Relaxed structures: amorphous SiO2/HfO2 with an oxide layer of 50% Ba and 50% Ge

Each slab has the added oxide between SiO2 below and HfO2 above. Learned potentials melted, quenched and relaxed it. DFT then relaxed only its middle, for up to 12 steps.

A slab (Ba4Ge4Hf24O108Si24), relaxed in r2SCAN:
164
Lattice="10.5 0 0 0 10.5 0 0 0 29" pbc="T T F"
O 5.556 5.339 5.081
O 2.915 6.08 5.107
O 3.831 10.454 5.12
O 4.749 7.971 5.201
O 6.627 9.704 5.224
O 1.243 9.675 5.355
O 7.293 3.114 5.633
Si 4.431 6.442 5.586
O 9.223 9.119 5.623
O 1.045 4.351 5.741
O 0.517 7.113 5.74
Si 5.069 9.499 5.66
Si 2.395 0.167 5.918
O 1.891 1.73 5.973
O 9.864 2.401 6.044
Si 1.555 5.878 5.997
Si 6.113 4.17 6.079
Si 0.204 8.68 6.131
Si 7.862 9.688 6.301
Si 0.844 2.901 6.478
Si 8.362 2.306 6.61
O 4.822 3.277 6.551
O 8.015 0.734 6.789
O 4.457 6.346 7.2
O 5.171 9.845 7.259
O 6.718 4.893 7.418
O 2.683 10.059 7.405
O 7.599 8.615 7.516
O 1.917 5.953 7.578
O 0.293 8.938 7.738
Si 4.509 2.993 8.131
O 8.348 3.036 8.081
O 0.941 3.118 8.091
Si 4.021 10.445 8.24
O 3.85 1.557 8.33
Si 3.371 5.82 8.263
Si 7.117 3.914 8.661
O 3.652 4.265 8.68
Si 8.072 7.974 8.924
O 5.893 2.922 8.96
O 9.061 6.638 9.068
Si 0.133 8.957 9.329
O 3.341 6.633 9.644
O 6.724 7.442 9.647
O 9.023 9.104 9.637
Si 0.678 3.42 9.657
O 0.609 5.023 9.832
O 4.199 10.066 9.794
O 0.983 10.179 9.943
O 7.418 4.815 9.976
O 0.674 7.606 10.047
O 9.753 2.875 10.18
Si 10.232 6.305 10.197
Si 6.699 6.138 10.622
O 1.778 2.773 10.652
O 5.247 5.644 11.022
O 4.178 2.055 11.111
Si 3.708 6.094 11.129
Si 4.163 0.416 11.197
O 7.728 1.408 11.25
Ge 9.299 2.084 11.638
O 3.05 4.698 11.615
Si 1.149 10.345 11.552
Si 3.006 3.053 11.71
O 9.749 6.063 11.772
O 2.729 0.027 11.915
O 0.171 1.032 12.034
O 7.316 6.621 12.02
O 5.515 10.497 11.994
O 3.412 7.264 12.175
O 0.511 9.053 12.323
Si 7.053 0.417 12.374
O 8.049 9.618 12.382
Si 8.609 6.393 12.919
O 9.219 2.921 13.143
O 2.918 2.798 13.284
Ge 9.535 9.286 13.254
O 7.087 1.134 13.807
O 9.027 7.697 13.846
Ge 2.862 7.201 13.862
Ba 0.874 4.29 14.065
O 1.269 6.721 14.11
O 8.178 5.499 14.204
O 9.932 10.365 14.511
Ba 5.326 3.894 14.687
O 3.438 8.615 14.731
O 4.008 6.098 14.781
Hf 8.998 1.728 14.892
O 0.199 2.329 15.475
O 6.432 8.197 15.481
Ba 1.974 0.387 15.69
O 7.595 2.98 15.838
Hf 7.869 6.834 15.81
Ba 5.828 0.374 15.979
Hf 4.635 7.551 16.122
O 8.278 0.424 16.394
O 6.249 6.042 16.794
O 9.062 8.011 16.889
O 4.609 2.575 16.971
O 4.074 9.256 17.097
O 8.883 5.476 17.16
Ge 9.203 9.74 17.212
O 0.429 9.85 17.338
Hf 8.089 3.702 17.548
O 4.069 6.623 17.94
O 9.662 2.733 18.014
O 1.18 6.25 18.329
O 6.158 9.996 18.452
O 2.447 0.373 18.649
O 6.481 4.083 18.719
Hf 4.408 2.96 18.842
O 2.419 3.406 18.827
Hf 9.775 6.478 18.8
Hf 5.886 6.073 18.877
O 8.806 9.941 18.903
Hf 4.108 9.802 19.005
O 7.627 7.157 19.119
Hf 0.891 9.861 19.33
Hf 0.597 2.972 19.351
Hf 2.732 6.485 19.451
O 2.543 8.438 19.592
Hf 7.221 9.101 19.715
O 4.685 1.214 19.805
O 10.04 4.717 19.831
O 4.388 4.952 19.837
O 0.078 1.126 19.937
O 5.185 8.067 19.88
O 10.259 8.094 19.874
O 1.028 2.897 21.498
O 6.278 2.897 21.496
O 1.029 6.397 21.5
O 6.279 6.398 21.498
O 1.032 9.892 21.503
O 6.28 9.895 21.499
O 3.751 2.905 21.692
O 9.001 2.896 21.69
O 3.75 6.407 21.694
O 9.002 6.4 21.694
O 3.751 9.902 21.694
O 9.003 9.896 21.694
Hf 10.117 1.147 21.981
Hf 4.867 1.153 21.98
Hf 10.116 4.648 21.981
Hf 4.866 4.656 21.98
Hf 10.12 8.148 21.986
Hf 4.869 8.154 21.982
Hf 2.281 2.903 23.082
Hf 7.529 2.896 23.081
Hf 2.281 6.404 23.086
Hf 7.532 6.397 23.083
Hf 2.284 9.901 23.087
Hf 7.532 9.896 23.083
O 8.676 1.147 23.505
O 0.986 1.153 23.456
O 3.427 1.155 23.505
O 6.234 1.151 23.455
O 8.676 4.645 23.504
O 0.985 4.653 23.456
O 3.427 4.655 23.506
O 6.235 4.652 23.454
O 0.99 8.148 23.461
O 6.239 8.149 23.456
O 8.681 8.149 23.511
O 3.433 8.155 23.513

A slab (Ba4Ge4Hf24O108Si24), relaxed in r2SCAN:
164
Lattice="10.5 0 0 0 10.5 0 0 0 29" pbc="T T F"
O 7.792 6.409 5.098
O 9.318 0.576 5.212
O 5.131 6.697 5.206
O 0.735 9.336 5.236
O 4.4 3.028 5.288
O 6.5 4.325 5.251
O 9.634 3.344 5.382
O 7.236 1.981 5.537
O 1.735 3.892 5.473
O 2.828 7.731 5.495
O 10.344 5.91 5.589
Si 6.416 5.857 5.673
Si 8.843 1.992 5.872
Si 5.953 2.95 5.853
O 9.013 8.357 5.851
Si 9.833 9.723 5.948
Si 0.259 4.372 5.992
Si 9.035 6.769 6.053
Si 2.049 9.017 6.093
Si 3.193 3.701 6.201
O 2.794 10.474 6.2
Si 3.943 6.858 6.308
O 3.531 5.275 6.682
O 3.059 2.506 7.323
O 6.294 5.914 7.302
O 9.304 1.963 7.441
O 5.747 2.725 7.442
O 4.352 7.884 7.545
O 9.842 10.011 7.548
Si 2.815 0.906 7.553
O 0.318 4.396 7.62
O 8.743 6.346 7.626
O 1.593 8.544 7.575
O 1.346 0.961 8.244
Si 10.226 0.905 8.275
O 3.918 0.04 8.438
Si 7.461 5.685 8.404
O 7.516 4.09 8.721
Si 4.25 8.957 8.776
Si 6.152 3.195 8.952
O 1.309 6.448 9.019
Si 0.836 4.9 9.081
Si 1.6 8.012 9.074
O 2.122 3.977 9.402
O 4.822 3.919 9.555
O 5.612 8.948 9.614
O 6.96 6.388 9.75
O 3.04 8.418 9.738
O 9.829 0.966 9.804
O 0.513 8.893 9.847
O 8.255 8.985 9.792
O 6.601 2.095 10.055
O 10.256 4.827 10.309
Si 3.411 4.091 10.367
Si 9.624 8.723 10.634
Si 6.861 9.058 10.62
O 3.297 5.58 11.009
O 9.663 7.232 11.154
Si 10.036 0.854 11.421
Si 6.882 6.302 11.371
O 6.715 10.434 11.442
Si 7.105 1.5 11.472
O 3.301 2.982 11.551
Si 9.727 5.699 11.614
O 8.686 1.743 11.818
O 8.105 5.338 11.832
O 6.905 7.889 11.757
O 9.652 9.797 11.829
O 0.908 1.206 12.067
O 5.596 5.709 12.092
Si 4.011 6.009 12.41
O 6.397 2.108 12.807
Ba 2.866 10.081 12.767
O 10.348 5.536 13.047
O 3.646 7.432 13.003
Ge 2.992 3.218 13.283
O 3.643 4.86 13.546
O 1.357 3.23 13.941
Ba 9.008 3.45 13.901
O 3.682 1.808 14.014
Ge 6.372 1.174 14.335
O 5.236 10.376 14.51
O 8.034 0.73 14.685
Ba 9.49 6.857 15.517
O 5.883 2.248 15.645
Ba 3.389 6.832 15.563
O 10.322 9.458 15.558
Ge 1.293 3.28 15.716
O 2.666 9.797 15.733
O 0.045 4.598 15.945
Hf 4.074 0.939 15.989
O 10.244 2.19 15.959
O 7.864 4.244 16.208
O 2.635 4.457 16.176
Hf 9.188 0.505 16.284
O 2.383 2.001 16.468
Ge 1.228 9.482 16.682
O 1.265 7.806 17.271
O 5.092 10.284 17.377
Hf 6.49 3.408 17.454
Hf 9.539 3.77 17.537
O 7.804 7.373 17.483
O 8.173 2.054 17.558
O 4.812 7.556 17.58
O 4.583 2.22 17.679
O 8.071 10.055 17.711
O 0.381 0.12 17.758
Hf 3.089 3.666 17.939
Hf 6.382 8.797 18.042
O 4.985 4.733 18.09
O 0.991 3.173 18.172
O 10.099 5.582 18.386
O 7.816 4.489 18.724
O 2.762 0.05 18.947
O 2.612 5.407 18.869
Hf 8.298 6.392 19.133
Hf 1.119 6.826 19.103
Hf 4.56 0.807 19.197
Hf 1.217 1.377 19.169
Hf 4.436 6.447 19.157
Hf 7.902 0.952 19.277
O 6.379 2.251 19.538
O 6.287 10.111 19.62
O 9.747 1.928 19.671
O 2.964 2.451 19.704
O 6.366 7.373 19.658
O 2.888 7.702 19.727
O 9.855 7.689 19.73
O 1.107 1.139 21.333
O 4.604 1.14 21.333
O 8.105 1.141 21.335
O 1.106 6.391 21.325
O 4.607 6.392 21.325
O 8.108 6.392 21.327
O 1.107 3.666 21.523
O 4.603 3.666 21.52
O 8.105 3.668 21.523
O 1.106 8.918 21.523
O 4.611 8.919 21.522
O 8.11 8.921 21.519
Hf 2.855 2.549 21.815
Hf 6.354 2.552 21.812
Hf 9.855 2.551 21.814
Hf 2.859 7.803 21.805
Hf 6.359 7.803 21.806
Hf 9.857 7.803 21.808
Hf 1.108 5.139 22.91
Hf 4.606 5.139 22.908
Hf 8.106 5.14 22.91
Hf 1.107 10.386 22.917
Hf 4.609 10.387 22.916
Hf 8.108 10.387 22.916
O 2.854 1.18 23.291
O 6.352 1.184 23.289
O 9.858 1.182 23.289
O 2.857 3.99 23.34
O 6.354 3.994 23.334
O 9.855 3.992 23.337
O 2.855 6.432 23.278
O 6.357 6.435 23.28
O 9.859 6.433 23.282
O 2.859 9.237 23.336
O 6.361 9.24 23.338
O 9.855 9.238 23.341

A slab (Ba4Ge4Hf24O108Si24), relaxed in r2SCAN:
164
Lattice="10.5 0 0 0 10.5 0 0 0 30" pbc="T T F"
O 3.676 7.601 5.488
O 3.082 10.198 5.622
O 5.307 5.463 5.703
O 2.122 2.226 5.784
O 2.661 4.949 5.778
O 0.123 4.007 5.979
O 5.762 9.239 5.995
Si 3.829 6.07 6.085
O 0.396 0.261 6.212
O 7.866 4.524 6.237
O 7.292 7.121 6.228
Si 4.127 9.036 6.167
O 8.884 2.026 6.338
Si 1.704 3.715 6.341
O 8.358 9.813 6.292
Si 1.979 0.696 6.36
Si 6.698 5.622 6.584
Si 9.169 3.607 6.662
Si 7.172 8.71 6.66
Si 9.377 0.523 6.79
O 3.804 6.419 7.668
O 4.008 9.13 7.783
O 1.901 3.538 7.944
O 2.336 0.606 7.955
O 6.119 5.39 8.136
O 9.402 3.874 8.247
O 7.287 8.563 8.294
O 9.405 0.626 8.417
O 8.967 6.445 8.531
Si 3.455 10.267 8.779
Si 4.685 5.792 8.859
Si 9.754 5.168 9.152
O 0.86 5.498 9.204
Si 8.414 7.812 9.205
O 4.608 0.813 9.302
Si 2.051 4.325 9.343
O 3.647 4.656 9.443
O 9.544 8.873 9.602
Si 9.188 10.447 9.867
O 2.905 9.627 10.114
O 4.744 6.789 10.189
O 7.584 0.05 10.323
Ge 6.017 0.899 10.411
O 6.733 2.525 10.418
O 8.95 4.564 10.444
O 7.77 7.327 10.616
O 1.635 3.502 10.668
O 10.299 0.503 10.888
Si 7.64 3.726 11.053
O 6.594 4.962 11.193
Si 3.528 9.975 11.58
O 4.977 0.274 11.716
Si 7.241 6.35 11.771
Si 4.504 7.06 11.81
O 3.772 8.47 12.11
O 2.251 0.147 12.301
Si 0.62 0.555 12.326
Si 1.291 3.544 12.267
O 8.29 3.325 12.491
O 5.989 7.094 12.494
O 0.178 4.68 12.631
O 0.619 2.146 12.699
O 3.548 6.058 12.652
O 8.324 5.941 12.912
O 2.664 3.728 13.088
Si 9.156 4.544 13.265
O 10.427 10.232 13.456
Si 3.398 4.951 13.883
Ba 1.813 8.305 14.241
O 4.749 4.675 14.684
O 9.181 4.16 14.793
O 4.76 8.677 14.771
O 9.974 7.647 14.972
Ba 9.157 1.477 15.107
O 2.424 5.384 15.145
Ba 6.596 6.984 15.439
O 2.728 10.401 15.728
O 5.622 0.652 15.982
Ge 4.425 9.816 15.998
O 10.479 10.061 16.31
Si 9.996 8.433 16.374
Ba 0.128 5.339 16.566
Hf 3.791 4.662 16.695
Ge 1.521 0.241 16.992
O 1.262 1.971 17.031
O 4.881 3.022 16.987
O 8.533 8.157 17.035
Si 5.915 1.781 17.123
O 7.5 2.198 17.13
O 0.873 7.844 17.077
O 4.69 6.235 17.176
O 4.334 9.06 17.524
O 2.485 4.475 18.338
O 1.958 10.009 18.534
O 5.644 1.141 18.626
O 9.891 3.965 18.726
O 6.706 6.459 18.683
O 9.941 6.63 18.846
Hf 4.891 7.648 18.799
O 9.927 1.486 18.856
O 6.531 8.988 18.897
O 2.894 7.144 19.048
O 9.851 9.201 19.029
Hf 1.165 2.656 19.077
Hf 8.27 2.665 19.056
O 3.138 1.933 19.175
Hf 8.228 7.868 19.163
Hf 1.063 7.969 19.169
O 6.273 3.507 19.273
Ge 4.775 2.489 19.705
O 7.946 1.143 20.31
Hf 2.842 5.457 20.303
Hf 6.318 10.35 20.343
Hf 9.867 0.11 20.383
Hf 2.875 0.152 20.392
Hf 6.497 5.275 20.357
Hf 9.924 5.295 20.385
O 4.77 6.324 20.453
O 1.142 1.261 20.611
O 4.498 9.17 20.585
O 1.188 3.956 20.72
O 8.19 6.427 20.701
O 1.114 6.481 20.681
O 4.359 3.879 20.775
O 8.266 3.884 20.771
O 1.235 9.226 20.837
O 4.761 1.19 20.931
O 8.111 9.175 20.861
O 2.885 5.054 22.476
O 6.387 5.056 22.478
O 9.877 5.055 22.48
O 2.883 10.302 22.472
O 6.383 10.305 22.466
O 9.874 10.304 22.468
O 2.888 2.525 22.665
O 6.384 2.528 22.67
O 9.883 2.528 22.668
O 2.886 7.775 22.668
O 6.389 7.774 22.671
O 9.885 7.774 22.668
Hf 1.136 3.641 22.957
Hf 4.636 3.641 22.959
Hf 8.134 3.645 22.962
Hf 1.135 8.89 22.953
Hf 4.638 8.889 22.952
Hf 8.136 8.891 22.952
Hf 2.885 1.052 24.055
Hf 6.384 1.05 24.055
Hf 9.882 1.054 24.054
Hf 2.887 6.304 24.06
Hf 6.388 6.304 24.064
Hf 9.885 6.305 24.064
O 1.137 5.007 24.432
O 4.636 5.007 24.434
O 8.133 5.008 24.442
O 1.128 10.257 24.425
O 4.638 10.255 24.425
O 8.131 10.258 24.426
O 1.136 2.198 24.477
O 4.633 2.197 24.484
O 8.134 2.2 24.484
O 4.637 7.449 24.482
O 1.136 7.45 24.482
O 8.139 7.452 24.486

A slab (Ba4Ge4Hf24O108Si24), relaxed in r2SCAN:
164
Lattice="10.5 0 0 0 10.5 0 0 0 30" pbc="T T F"
O 2.317 4.683 5.495
O 4.77 3.497 5.688
O 10.159 4.002 5.657
O 4.715 6.122 5.766
O 7.372 3.883 6.047
Si 3.841 4.795 6.087
O 1.594 2.268 6.269
Si 1.159 3.825 6.283
O 6.919 7.622 6.299
O 6.469 1.469 6.521
O 2.811 0.039 6.641
Si 6.066 3.047 6.571
Si 8.874 3.632 6.609
O 8.157 9.908 6.642
Si 5.41 7.195 6.775
O 4.389 8.449 6.843
O 8.982 2.022 6.902
O 9.612 7.793 7.056
Si 7.846 0.887 7.198
Si 8.081 8.376 7.183
Si 2.26 1.358 7.417
Si 3.17 9.232 7.534
O 3.602 4.779 7.686
O 1.856 8.238 7.701
O 1.033 4.197 7.87
O 8.996 4.578 7.931
O 5.712 3.369 8.143
O 3.384 2.216 8.23
Si 0.318 7.854 8.176
O 5.585 6.609 8.29
O 1.217 0.791 8.52
Si 4.162 3.597 8.629
O 7.567 8.204 8.742
O 7.768 0.681 8.783
Si 10.361 4.846 8.784
O 3.718 9.927 8.911
O 0.245 6.421 8.95
O 10.392 9.069 9.153
Si 6.698 6.967 9.466
Si 0.451 10.469 9.707
O 7.086 5.437 9.953
Si 8.274 1.197 10.247
O 4.159 4.037 10.173
O 9.899 1.067 10.258
O 10.229 4.572 10.361
Si 3.874 9.896 10.517
O 7.877 2.772 10.57
O 6.488 7.833 10.847
O 3.118 0.732 11.027
O 3.572 8.368 11.033
O 1.135 9.685 11.001
O 5.377 10.192 10.982
O 1.868 3.329 11.107
Si 7.446 4.304 11.114
O 7.83 10.446 11.214
O 10.134 7.228 11.413
Si 3.243 4.209 11.511
Si 6.655 9.353 11.475
Si 10.068 5.561 11.694
O 3.292 5.801 11.896
O 8.498 5.193 12.01
Si 0.509 8.492 11.96
Ge 2.413 1.905 12.054
O 6.28 3.995 12.202
Si 3.271 7.394 12.298
O 3.577 3.116 12.74
O 1.775 7.836 12.768
O 0.415 5.278 12.979
O 10.126 9.348 13.01
O 1.289 1.156 13.136
O 6.681 9.028 13.08
O 4.2 7.784 13.589
Si 0.104 0.178 13.873
Si 6.355 3.951 13.85
O 4.537 0.085 14.172
Ge 5.326 9.031 14.195
O 9.447 1.152 14.261
O 5.576 5.347 14.29
O 5.697 2.567 14.407
O 7.822 4.014 14.474
Ba 0.883 3.54 14.738
Ba 8.275 6.45 14.67
O 2.859 5.057 15.146
O 0.899 9.942 15.111
Ge 4.696 1.465 15.288
O 3.037 1.817 15.678
Ge 4.44 5.338 15.683
Ba 1.738 7.294 15.673
O 6.037 8.692 15.743
O 10.189 5.491 16.029
Ba 8.145 2.047 16.19
Hf 1.945 0.375 16.516
O 4.287 6.807 16.702
O 3.234 9.326 16.736
O 5.538 1.135 16.774
O 0.337 1.649 16.844
O 5.382 4.351 16.753
Hf 4.97 8.54 17.471
Hf 9.994 5.391 17.964
O 8.111 6.08 17.973
O 0.937 6.866 18.162
O 7.471 0.203 18.466
O 1.729 0.388 18.526
O 9.398 3.51 18.475
O 1.565 3.745 18.547
Hf 5.951 5.224 18.471
O 6.728 3.229 18.619
O 6.057 7.302 18.715
Hf 5.778 1.321 18.82
Hf 0.493 2.107 18.802
O 4.612 10.009 19.035
O 4.344 4.89 19.455
O 4.087 1.982 19.724
O 9.516 8.59 19.787
Hf 7.929 7.132 19.921
O 9.677 5.988 20.021
Hf 2.963 0.171 20.086
O 9.477 1.604 20.085
Hf 8.122 3.307 20.081
Hf 2.884 3.802 20.077
Hf 0.81 7.22 20.059
Hf 8.447 10.297 20.131
O 7.092 5.224 20.417
O 1.817 8.952 20.546
O 6.936 1.699 20.599
O 1.719 1.9 20.57
O 1.745 5.454 20.629
O 7.073 8.883 20.635
O 2.975 0.109 22.218
O 8.227 0.102 22.226
O 2.973 3.611 22.222
O 8.224 3.608 22.225
O 2.969 7.118 22.22
O 8.221 7.107 22.224
O 0.45 0.11 22.413
O 5.701 0.108 22.419
O 0.448 3.611 22.414
O 5.701 3.609 22.419
O 0.445 7.111 22.413
O 5.696 7.109 22.416
Hf 1.566 1.86 22.703
Hf 6.816 1.858 22.712
Hf 1.562 5.362 22.704
Hf 6.813 5.361 22.71
Hf 1.565 8.861 22.702
Hf 6.814 8.859 22.709
Hf 4.229 0.107 23.803
Hf 9.483 0.106 23.805
Hf 4.229 3.608 23.806
Hf 9.481 3.608 23.807
Hf 4.226 7.11 23.804
Hf 9.479 7.109 23.806
O 0.13 1.857 24.227
O 2.937 1.861 24.175
O 5.377 1.858 24.232
O 8.19 1.86 24.181
O 0.127 5.359 24.229
O 2.933 5.364 24.175
O 5.374 5.359 24.232
O 8.187 5.361 24.18
O 0.129 8.859 24.229
O 2.936 8.865 24.176
O 5.377 8.857 24.232
O 8.187 8.858 24.182

A slab (Ba4Ge4Hf24O108Si24), relaxed in r2SCAN:
164
Lattice="10.5 0 0 0 10.5 0 0 0 30" pbc="T T F"
O 1.498 8.148 5.467
O 4.139 8.991 5.596
O 9.318 9.075 5.569
O 6.758 9.815 5.836
O 3.448 6.298 5.887
Si 2.994 7.885 6.07
Si 0.307 8.926 6.258
O 0.81 10.486 6.361
Si 5.265 9.789 6.523
Si 8.231 9.89 6.495
O 5.073 0.924 6.697
O 8.931 0.849 6.886
O 4.364 3.748 6.927
O 0.397 2.699 7.139
Si 3.603 5.219 7.147
Si 0.012 1.104 7.25
Si 4.455 2.186 7.534
O 2.082 4.79 7.578
O 2.952 1.601 7.732
O 2.825 8.132 7.678
O 10.45 8.149 7.676
O 5.263 8.869 7.9
O 8.076 9.159 7.928
Si 1.056 3.74 8.248
O 4.382 6.175 8.255
O 8.307 6.559 8.347
Si 4.171 7.804 8.536
Si 9.045 8.014 8.506
O 0.596 0.721 8.748
O 5.297 2.321 8.933
O 6.665 4.502 9.048
Si 2.056 1.378 9.066
O 10.365 4.466 9.054
O 1.815 2.922 9.48
Si 7.514 5.845 9.583
O 2.875 0.35 10.006
Si 6.056 3.268 9.969
O 3.92 8.224 10.046
O 9.151 8.303 10.106
O 6.836 7.178 10.339
Si 9.883 4.319 10.612
O 7.064 2.23 10.706
O 8.504 5.154 10.674
O 9.781 2.701 10.8
Si 3.328 9.506 10.824
O 7.282 10.039 10.791
Si 7.748 8.461 10.947
O 5.047 3.834 11.11
Si 7.247 0.923 11.66
O 2.069 8.939 11.66
O 0.397 0.366 11.786
O 4.503 10.002 11.804
O 0.206 4.876 11.913
Si 10.077 1.721 12.049
O 2.575 4.057 12.079
Si 4.115 3.792 12.435
O 7.938 8.29 12.524
O 8.617 1.207 12.552
Si 1.397 9.975 12.701
O 6.226 0.916 12.903
Si 1.194 4.06 12.956
Ge 4.425 0.662 13.123
O 0.452 2.58 13.108
O 4.135 2.404 13.266
O 2.546 0.416 13.364
O 7.088 5.998 13.382
O 4.62 4.951 13.477
Si 7.31 7.596 13.861
O 0.648 9.167 13.89
O 5.779 8.21 14.052
Si 6.081 5.051 14.197
O 1.435 4.45 14.484
O 6.641 3.62 14.671
O 3.011 8.36 14.733
O 4.691 0.182 14.855
O 8.272 7.684 15.097
Si 1.411 8.457 15.149
Ge 4.633 8.935 15.148
Ba 7.55 1.186 15.239
Ba 2.338 1.881 15.594
O 0.974 7.005 15.582
Ba 9.473 5.584 15.671
O 5.879 5.72 15.714
O 10.258 1.278 15.782
Ba 3.197 5.872 16.139
O 1.154 9.425 16.476
Ge 6.265 4.195 16.624
O 4.685 3.407 16.784
O 4.758 8.529 16.782
Ge 10.15 10.426 16.811
O 7.916 3.639 16.891
O 8.524 9.832 17.044
O 6.183 4.844 18.421
O 2.727 2.24 18.515
O 2.88 7.43 18.478
O 6.459 7.506 18.549
O 0.105 10.431 18.518
O 2.793 4.739 18.59
O 9.993 4.888 18.598
O 9.921 7.784 18.583
O 2.975 9.968 18.641
O 6.392 2.35 18.718
O 9.918 2.375 18.662
O 6.324 10.04 18.662
Hf 4.678 8.71 18.817
Hf 8.02 8.732 18.786
Hf 4.526 3.375 18.908
Hf 1.29 8.693 18.915
Hf 8.194 3.417 18.958
Hf 1.113 3.471 19.114
Hf 2.875 0.8 20.133
Hf 6.365 0.874 20.142
Hf 2.922 6.112 20.117
Hf 6.391 6.125 20.078
Hf 9.895 6.247 20.102
Hf 9.933 0.913 20.193
O 4.56 1.943 20.344
O 4.653 7.23 20.297
O 8.136 7.233 20.335
O 8.173 1.954 20.418
O 1.19 7.239 20.363
O 8.301 9.941 20.427
O 1.159 2.014 20.518
O 4.638 4.686 20.531
O 8.083 4.72 20.511
O 1.166 4.735 20.637
O 1.188 9.907 20.614
O 4.649 9.944 20.598
O 2.901 0.587 22.248
O 9.918 5.843 22.248
O 6.421 0.589 22.253
O 9.916 0.594 22.253
O 2.917 5.84 22.251
O 6.399 5.842 22.253
O 2.91 3.31 22.434
O 6.406 3.316 22.44
O 2.914 8.563 22.442
O 9.916 8.566 22.44
O 9.912 3.32 22.451
O 6.418 8.566 22.45
Hf 1.164 4.434 22.732
Hf 4.656 4.436 22.735
Hf 8.159 4.431 22.733
Hf 1.165 9.684 22.733
Hf 4.664 9.678 22.732
Hf 8.168 9.685 22.739
Hf 2.908 1.847 23.829
Hf 6.409 1.85 23.831
Hf 9.912 1.848 23.837
Hf 2.913 7.096 23.835
Hf 6.412 7.096 23.837
Hf 9.916 7.1 23.831
O 1.16 0.556 24.209
O 4.659 0.556 24.195
O 8.166 0.557 24.21
O 1.166 5.806 24.203
O 4.659 5.804 24.213
O 8.161 5.806 24.199
O 1.166 2.998 24.26
O 4.656 2.996 24.26
O 8.154 2.997 24.259
O 1.163 8.248 24.261
O 4.663 8.246 24.262
O 8.168 8.246 24.262

A slab (Ba4Ge4Hf24O108Si24), relaxed in r2SCAN:
164
Lattice="10.5 0 0 0 10.5 0 0 0 30" pbc="T T F"
O 9.98 6.447 5.437
O 8.835 9.25 5.457
O 1.002 4.284 5.783
O 8.344 1.584 5.864
Si 9.176 7.733 6.075
O 4.013 0.08 6.238
O 3.7 4.014 6.2
O 8.813 4.104 6.178
O 5.351 8.254 6.231
O 2.123 1.965 6.303
Si 10.143 5.045 6.277
O 7.734 7.048 6.267
Si 8.335 0.041 6.386
O 6.27 3.27 6.449
Si 2.203 3.553 6.609
Si 7.845 2.907 6.699
O 1.362 9.98 6.662
O 6.756 10.362 6.726
O 5.545 5.747 6.819
Si 2.582 0.539 6.891
Si 6.294 7.138 6.948
Si 5.262 9.753 6.854
Si 5.084 4.227 7.017
O 10.095 8.07 7.372
O 9.394 0.018 7.641
Si 0.196 9.522 7.727
O 10.331 5.324 7.879
O 1.98 3.914 8.197
O 7.871 2.614 8.314
O 4.989 9.603 8.441
O 2.798 0.661 8.49
O 6.611 7.559 8.496
O 4.756 4.007 8.586
Si 0.583 4.335 8.926
O 10.26 2.956 9.099
O 0.914 9.46 9.176
Si 5.877 8.631 9.456
Si 8.719 2.975 9.662
Si 1.999 0.035 9.756
Si 4.668 3.542 10.124
O 6.796 9.705 10.246
O 0.869 5.134 10.298
O 4.821 1.945 10.531
O 5.276 7.508 10.521
O 8.507 1.709 10.632
O 8.45 4.294 10.58
O 5.773 4.602 10.679
O 3.263 10.13 10.682
O 1.123 0.938 10.801
O 3.343 4.015 10.941
Si 5.678 6.116 11.282
Si 4.154 0.737 11.48
O 9.741 9.671 11.588
Si 0.715 5.613 11.82
O 7.197 6.124 11.908
O 0.735 7.235 11.891
Si 6.787 9.911 11.868
Si 0.307 0.359 12.077
Si 8.465 1.809 12.245
O 5.228 10.268 12.209
Si 8.227 4.756 12.298
Si 3.487 4.687 12.422
O 4.467 5.991 12.383
O 7.346 8.553 12.442
O 9.866 5.075 12.516
O 3.221 1.427 12.622
O 7.526 0.599 12.677
Ge 10.415 8.505 12.74
O 10.002 1.586 12.776
O 7.867 3.199 12.786
O 1.947 5.085 12.782
O 1.049 9.852 13.188
O 4.226 3.671 13.462
Hf 7.514 7.311 13.911
Si 3.768 2.159 13.982
O 7.902 5.317 13.953
O 9.528 7.919 14.135
O 4.959 1.251 14.56
O 6.056 8.141 14.813
O 2.665 2.523 15.09
Ba 10.283 4.563 15.38
Hf 4.86 9.759 15.362
Ba 6.474 3.678 15.712
O 3.359 8.274 15.713
O 8.838 2.442 15.851
O 0.717 0.814 16.284
Ba 0.557 8.655 16.445
O 1.682 6.107 16.558
Ge 3.317 6.788 16.602
O 3.612 0.275 16.695
Ge 9.567 1.225 16.745
O 6.082 10.111 16.73
O 8.227 5.283 16.824
O 4.687 5.721 16.786
Hf 2.254 1.883 16.927
O 8.892 10.124 17.121
O 1.406 3.566 17.653
O 5.743 2.566 18.035
Hf 5.2 0.658 18.169
O 3.115 7.091 18.406
O 9.893 1.457 18.542
O 10.155 6.424 18.617
O 6.648 7.128 18.572
O 3.197 1.501 18.73
Hf 8.16 5.617 18.697
O 7.252 0.879 18.843
Hf 1.59 5.491 18.796
Hf 4.951 5.911 18.899
Ge 8.831 10.48 18.944
O 0.096 9.375 19.084
O 3.468 4.599 19.333
O 8.728 3.831 19.449
O 6.387 4.648 19.427
O 5.226 9.645 19.576
Hf 6.829 2.668 19.88
O 8.342 9.24 20.087
Ba 2.724 9.331 20.073
Hf 10.218 2.712 20.203
Hf 3.042 2.832 20.208
O 1.163 4.126 20.234
Hf 10.061 7.797 20.18
Hf 6.513 8.292 20.208
O 4.955 1.984 20.611
O 8.34 6.78 20.632
O 1.345 6.916 20.551
O 4.996 6.952 20.642
O 1.431 1.566 20.687
O 8.52 1.635 20.754
O 3.162 2.859 22.303
O 6.667 2.863 22.306
O 10.164 2.86 22.3
O 3.177 8.113 22.311
O 6.673 8.114 22.316
O 10.168 8.109 22.312
O 3.168 0.337 22.501
O 6.669 0.34 22.507
O 10.169 0.336 22.494
O 3.168 5.589 22.498
O 6.668 5.59 22.505
O 10.169 5.589 22.499
Hf 1.417 1.454 22.785
Hf 4.917 1.455 22.792
Hf 8.42 1.455 22.788
Hf 1.419 6.705 22.793
Hf 4.92 6.706 22.797
Hf 8.42 6.708 22.798
Hf 3.165 4.119 23.885
Hf 6.667 4.12 23.89
Hf 10.166 4.118 23.883
Hf 3.17 9.371 23.892
Hf 6.67 9.372 23.897
Hf 10.171 9.373 23.89
O 1.417 0.022 24.316
O 4.917 0.022 24.321
O 8.424 0.023 24.318
O 1.415 2.829 24.253
O 4.916 2.829 24.259
O 8.417 2.831 24.257
O 1.417 5.269 24.314
O 4.914 5.269 24.32
O 8.419 5.27 24.318
O 1.422 8.08 24.262
O 4.92 8.082 24.267
O 8.42 8.081 24.27
